Relaxed structures: P2/c GdTaO4(001) on R-3m SnSb2Te4(0001)

4 cells of GdTaO4(001) on 7 of SnSb2Te4(0001), with [2-10] along [41-50]; the film is strained by +5.0% and −3.4% in the plane and +0.2% along its normal. The learned potential PET-MAD placed the film on the substrate, for up to three pairs of terminations. DFT then relaxed up to 6 Å on each side of the interface, with the rest of the substrate held and the rest of the film rigid, and the same atoms of each slab alone.

The interface (28 Gd, 112 O, 28 Sb, 14 Sn, 28 Ta and 56 Te atoms), relaxed in r2SCAN+rVV10:
266
Lattice="-2.1665 11.2573 0 -8.6659 -7.5049 0 0 0 60.48" pbc="T T F"
Te -8.664 -2.498 7.502
Te -4.331 -2.498 7.502
Te -6.498 1.255 7.502
Te -2.165 1.255 7.502
Te -8.664 5.007 7.502
Te -4.331 5.007 7.502
Te -2.165 8.76 7.502
Sb -8.662 -7.498 9.167
Sb -6.495 -3.746 9.167
Sb -8.662 0.007 9.167
Sb -4.329 0.007 9.167
Sb -6.495 3.759 9.167
Sb -2.162 3.759 9.167
Sb -4.329 7.511 9.167
Te -8.668 -5.001 11.151
Te -6.501 -1.249 11.151
Te -2.168 -1.249 11.151
Te -8.668 2.504 11.151
Te -4.335 2.504 11.151
Te -6.501 6.256 11.151
Te -2.168 6.256 11.151
Sn -8.666 -2.502 13.024
Sn -4.333 -2.502 13.024
Sn -6.499 1.251 13.024
Sn -2.167 1.251 13.024
Sn -8.666 5.003 13.024
Sn -4.333 5.003 13.024
Sn -2.167 8.756 13.024
Te -6.499 -3.752 14.905
Te -8.666 0 14.905
Te -4.333 0 14.905
Te 0 0 14.905
Te -6.499 3.752 14.905
Te -2.167 3.752 14.905
Te -4.333 7.505 14.905
Sb -8.666 -5.003 16.88
Sb -6.499 -1.251 16.88
Sb -2.167 -1.251 16.88
Sb -8.666 2.502 16.88
Sb -4.333 2.502 16.88
Sb -6.499 6.254 16.88
Sb -2.167 6.254 16.88
Te -8.666 -2.502 18.537
Te -4.333 -2.502 18.537
Te -6.499 1.251 18.537
Te -2.167 1.251 18.537
Te -8.666 5.003 18.537
Te -4.333 5.003 18.537
Te -2.167 8.756 18.537
Te -6.499 -3.752 21.614
Te -8.666 0 21.614
Te -4.333 0 21.614
Te 0 0 21.614
Te -6.499 3.752 21.614
Te -2.167 3.752 21.614
Te -4.333 7.505 21.614
Sb -8.666 -5.003 23.271
Sb -6.499 -1.251 23.271
Sb -2.167 -1.251 23.271
Sb -8.666 2.502 23.271
Sb -4.333 2.502 23.271
Sb -6.499 6.254 23.271
Sb -2.167 6.254 23.271
Te -8.666 -2.502 25.246
Te -4.333 -2.502 25.246
Te -6.499 1.251 25.246
Te -2.167 1.251 25.246
Te -8.666 5.003 25.246
Te -4.333 5.003 25.246
Te -2.167 8.756 25.246
Sn -6.499 -3.752 27.127
Sn -8.666 0 27.127
Sn -4.333 0 27.127
Sn 0 0 27.127
Sn -6.499 3.752 27.127
Sn -2.167 3.752 27.127
Sn -4.333 7.505 27.127
Te -8.681 -5.003 29.015
Te -6.528 -1.23 29.026
Te -2.171 -1.24 29.006
Te -8.623 2.47 28.973
Te -4.362 2.519 29.045
Te -2.164 6.215 29.015
Te -6.456 6.269 28.99
Sb -8.678 4.988 30.918
Sb -2.23 8.776 30.905
Sb -8.707 -2.559 31.043
Sb -4.366 -2.512 30.997
Sb -2.215 1.218 30.998
Sb -4.415 5.023 31.01
Sb -6.559 1.219 31.078
Te -10.793 3.758 32.498
Te -6.464 -3.863 32.612
Te -4.334 7.636 32.593
Te -8.727 -0.027 32.664
Te -4.323 -0.046 32.701
Te -2.191 3.734 32.675
Te -6.552 3.797 32.681
O -8.576 -3.115 35.079
O -1.568 -0.365 35.089
O -6.957 1.482 35.068
O -5.365 6.122 35.076
O -5.62 -2.164 35.28
O -4.019 2.487 35.263
O -9.452 4.368 35.302
O -2.426 7.14 35.275
Ta -7.106 -2.835 36.138
Gd -3.512 -1.429 36.128
Gd -8.92 0.402 36.124
Ta -5.5 1.835 36.129
Gd -1.882 3.259 36.128
Gd -7.304 5.097 36.124
Ta -3.91 6.502 36.143
Ta -0.105 -0.047 36.162
O -6.421 -4.463 36.838
O -10.225 2.082 36.839
O -4.792 0.237 36.869
O -3.183 4.908 36.868
O -7.553 -1.353 37.309
O -0.527 1.464 37.308
O -5.946 3.334 37.288
O -4.33 8.025 37.284
O -8.947 -3.437 37.654
O -1.895 -0.625 37.66
O -7.334 1.251 37.652
O -5.701 5.94 37.656
O -4.624 -2.301 37.947
O -2.996 2.385 37.943
O -1.371 7.066 37.945
O -8.417 4.258 37.951
Gd -7.575 -5.099 38.756
Ta -9.26 -1.933 38.799
Gd -5.955 -0.406 38.765
Ta -2.216 0.892 38.797
Ta -7.638 2.757 38.793
Gd -4.341 4.274 38.765
Ta -6.01 7.457 38.79
Gd -2.709 8.96 38.758
O -5.4 -4.433 39.58
O -3.772 0.258 39.584
O -9.197 2.129 39.579
O -2.153 4.944 39.584
O -8.193 -3.347 40.148
O -8.145 -0.919 40.077
O -1.149 -0.531 40.147
O -6.573 1.347 40.149
O -1.104 1.899 40.076
O -6.516 3.772 40.07
O -4.945 6.038 40.148
O -4.891 8.466 40.067
O -5.573 -1.648 40.645
O -3.948 3.043 40.645
O -9.364 4.919 40.645
O -2.323 7.734 40.645
Ta -8.73 -7.035 41.428
Ta -7.105 -2.345 41.428
Gd -3.395 -1.056 41.448
Gd -8.811 0.82 41.448
Ta -5.48 2.346 41.428
Gd -1.77 3.634 41.448
Gd -7.186 5.51 41.448
Ta -3.855 7.036 41.428
O -6.303 -3.861 42.193
O -4.679 0.83 42.193
O -10.095 2.706 42.193
O -3.054 5.52 42.193
O -8.814 -2.85 42.74
O -1.773 -0.036 42.74
O -7.189 1.841 42.74
O -5.564 6.531 42.74
O -8.958 -5.592 42.772
O -7.333 -0.902 42.772
O -5.709 3.789 42.772
O -4.084 8.479 42.772
O -4.429 -1.765 43.313
O -9.845 0.111 43.313
O -2.805 2.926 43.313
O -8.221 4.802 43.313
Gd -7.337 -4.566 44.061
Ta -9.042 -1.403 44.081
Gd -5.713 0.125 44.061
Ta -2.001 1.411 44.081
Ta -7.417 3.287 44.081
Gd -4.088 4.815 44.061
Ta -5.792 7.978 44.081
Gd -2.463 9.506 44.061
O -5.158 -3.979 44.862
O -3.534 0.712 44.862
O -8.95 2.588 44.862
O -1.909 5.402 44.862
O -7.934 -2.806 45.372
O -2.604 -2.256 45.441
O -8.02 -0.38 45.441
O -0.892 0.008 45.372
O -6.309 1.884 45.372
O -0.979 2.435 45.441
O -6.395 4.311 45.441
O -4.684 6.575 45.372
O -7.002 -5.773 45.947
O -5.377 -1.083 45.947
O -3.752 3.608 45.947
O -2.127 8.298 45.947
Ta -8.534 -6.471 46.729
Ta -6.909 -1.78 46.729
Gd -3.199 -0.492 46.749
Gd -8.615 1.384 46.749
Ta -5.285 2.91 46.729
Gd -1.574 4.199 46.749
Gd -6.99 6.075 46.749
Ta -3.66 7.601 46.729
O -6.108 -3.296 47.495
O -4.483 1.395 47.495
O -9.899 3.271 47.495
O -2.858 6.085 47.495
O -8.796 -5.011 48.001
O -7.172 -0.321 48.001
O -5.547 4.37 48.001
O -3.922 9.06 48.001
O -8.615 -2.295 48.073
O -1.574 0.519 48.073
O -6.99 2.395 48.073
O -5.365 7.086 48.073
O -4.322 -1.223 48.557
O -9.738 0.653 48.557
O -2.697 3.467 48.557
O -8.113 5.343 48.557
Ta -3.48 -2.686 49.346
Ta -8.896 -0.81 49.346
Ta -1.855 2.004 49.346
Ta -7.271 3.88 49.346
Gd -7.22 -4.025 49.367
Gd -5.595 0.666 49.367
Gd -3.97 5.356 49.367
Gd -2.345 10.047 49.367
O -5.015 -3.399 50.175
O -3.39 1.292 50.175
O -8.806 3.168 50.175
O -1.765 5.982 50.175
O -2.309 -1.665 50.46
O -7.726 0.211 50.46
O -0.684 3.025 50.46
O -6.101 4.902 50.46
O -7.901 -2.301 50.864
O -0.86 0.514 50.864
O -6.276 2.39 50.864
O -4.651 7.08 50.864
O -6.718 -5.245 51.255
O -5.093 -0.555 51.255
O -3.469 4.136 51.255
O -1.844 8.826 51.255
Gd -3.034 -0.071 51.93
Gd -8.45 1.805 51.93
Gd -1.409 4.62 51.93
Gd -6.825 6.496 51.93
Ta -8.234 -6.093 52.024
Ta -6.609 -1.402 52.024
Ta -4.985 3.288 52.024
Ta -3.36 7.979 52.024
O -5.802 -2.827 52.863
O -4.177 1.864 52.863
O -9.593 3.74 52.863
O -2.552 6.554 52.863
O -9.16 -4.872 53.052
O -7.535 -0.182 53.052
O -5.91 4.508 53.052
O -4.285 9.199 53.052

The strained slab of P2/c GdTaO4(001) alone (28 Gd, 112 O and 28 Ta atoms), relaxed in r2SCAN+rVV10:
168
Lattice="-2.1665 11.2573 0 -8.6659 -7.5049 0 0 0 32" pbc="T T F"
O -8.593 -3.212 6.987
O -1.552 -0.398 6.987
O -6.968 1.478 6.987
O -5.344 6.168 6.987
O -5.63 -2.219 7.185
O -4.006 2.472 7.185
O -9.422 4.348 7.185
O -2.381 7.162 7.185
Ta -7.127 -2.86 8.035
Ta -0.087 -0.045 8.035
Ta -5.503 1.831 8.035
Ta -3.878 6.521 8.035
Gd -3.507 -1.455 8.074
Gd -8.924 0.421 8.074
Gd -1.883 3.236 8.074
Gd -7.299 5.112 8.074
O -6.43 -4.466 8.774
O -4.805 0.224 8.774
O -10.222 2.101 8.774
O -3.181 4.915 8.774
O -7.571 -1.358 9.199
O -0.531 1.456 9.199
O -5.947 3.332 9.199
O -4.322 8.023 9.199
O -8.964 -3.44 9.583
O -1.923 -0.626 9.583
O -7.339 1.25 9.583
O -5.714 5.941 9.583
O -4.62 -2.299 9.879
O -2.995 2.392 9.879
O -8.412 4.268 9.879
O -1.37 7.082 9.879
Gd -7.592 -5.101 10.677
Ta -9.266 -1.93 10.72
Gd -5.967 -0.41 10.678
Ta -2.225 0.884 10.72
Ta -7.641 2.76 10.72
Gd -4.342 4.28 10.678
Ta -6.016 7.451 10.72
Gd -2.717 8.971 10.677
O -5.41 -4.428 11.507
O -3.785 0.263 11.507
O -9.201 2.139 11.507
O -2.16 4.954 11.507
O -8.146 -0.914 11.993
O -1.105 1.9 11.993
O -6.521 3.776 11.993
O -4.896 8.467 11.993
O -8.203 -3.342 12.07
O -1.162 -0.528 12.07
O -6.578 1.348 12.07
O -4.954 6.039 12.07
O -5.58 -1.644 12.567
O -3.956 3.047 12.567
O -9.372 4.923 12.567
O -2.331 7.737 12.567
Ta -8.738 -7.032 13.349
Ta -7.113 -2.341 13.349
Ta -5.488 2.349 13.349
Ta -3.863 7.04 13.349
Gd -3.403 -1.053 13.37
Gd -8.819 0.823 13.37
Gd -1.778 3.638 13.37
Gd -7.194 5.514 13.37
O -6.311 -3.857 14.115
O -4.686 0.834 14.115
O -10.103 2.71 14.115
O -3.062 5.524 14.115
O -8.966 -5.589 14.693
O -8.822 -2.846 14.662
O -7.341 -0.898 14.693
O -1.781 -0.032 14.662
O -7.197 1.844 14.662
O -5.716 3.792 14.693
O -5.572 6.535 14.662
O -4.092 8.483 14.693
O -4.437 -1.761 15.235
O -9.853 0.115 15.235
O -2.812 2.929 15.235
O -8.229 4.806 15.235
Gd -7.345 -4.562 15.983
Ta -9.05 -1.4 16.002
Gd -5.72 0.128 15.983
Ta -2.009 1.415 16.002
Ta -7.425 3.291 16.002
Gd -4.096 4.819 15.983
Ta -5.8 7.981 16.002
Gd -2.471 9.51 15.983
O -5.166 -3.975 16.784
O -3.541 0.715 16.784
O -8.958 2.592 16.784
O -1.917 5.406 16.784
O -7.941 -2.803 17.294
O -0.9 0.012 17.294
O -6.317 1.888 17.294
O -4.692 6.579 17.294
O -2.612 -2.252 17.363
O -8.028 -0.376 17.363
O -0.987 2.438 17.363
O -6.403 4.315 17.363
O -7.01 -5.77 17.868
O -5.385 -1.079 17.868
O -3.76 3.611 17.868
O -2.135 8.302 17.868
Ta -8.542 -6.467 18.651
Ta -6.917 -1.777 18.651
Gd -3.207 -0.488 18.671
Gd -8.623 1.388 18.671
Ta -5.293 2.914 18.651
Gd -1.582 4.202 18.671
Gd -6.998 6.079 18.671
Ta -3.668 7.605 18.651
O -6.116 -3.292 19.416
O -4.491 1.398 19.416
O -9.907 3.274 19.416
O -2.866 6.089 19.416
O -8.804 -5.008 19.922
O -7.18 -0.317 19.922
O -5.555 4.373 19.922
O -3.93 9.064 19.922
O -8.623 -2.292 19.995
O -1.582 0.523 19.995
O -6.998 2.399 19.995
O -5.373 7.09 19.995
O -4.329 -1.22 20.478
O -9.745 0.656 20.478
O -2.705 3.471 20.478
O -8.121 5.347 20.478
Gd -7.228 -4.021 21.288
Ta -3.488 -2.683 21.267
Ta -8.904 -0.807 21.267
Gd -5.603 0.67 21.288
Ta -1.863 2.008 21.267
Ta -7.279 3.884 21.267
Gd -3.978 5.36 21.288
Gd -2.353 10.051 21.288
O -5.023 -3.395 22.096
O -3.398 1.295 22.096
O -8.814 3.172 22.096
O -1.773 5.986 22.096
O -2.317 -1.661 22.382
O -7.733 0.215 22.382
O -0.692 3.029 22.382
O -6.109 4.905 22.382
O -7.909 -2.297 22.785
O -0.867 0.517 22.785
O -6.284 2.393 22.785
O -4.659 7.084 22.785
O -6.726 -5.242 23.177
O -5.101 -0.551 23.177
O -3.477 4.139 23.177
O -1.852 8.83 23.177
Ta -8.242 -6.089 23.945
Ta -6.617 -1.399 23.945
Gd -3.042 -0.067 23.851
Gd -8.458 1.809 23.851
Ta -4.993 3.292 23.945
Gd -1.417 4.623 23.851
Gd -6.833 6.5 23.851
Ta -3.368 7.982 23.945
O -5.81 -2.823 24.785
O -4.185 1.868 24.785
O -9.601 3.744 24.785
O -2.56 6.558 24.785
O -9.168 -4.869 24.974
O -7.543 -0.178 24.974
O -5.918 4.512 24.974
O -4.293 9.203 24.974
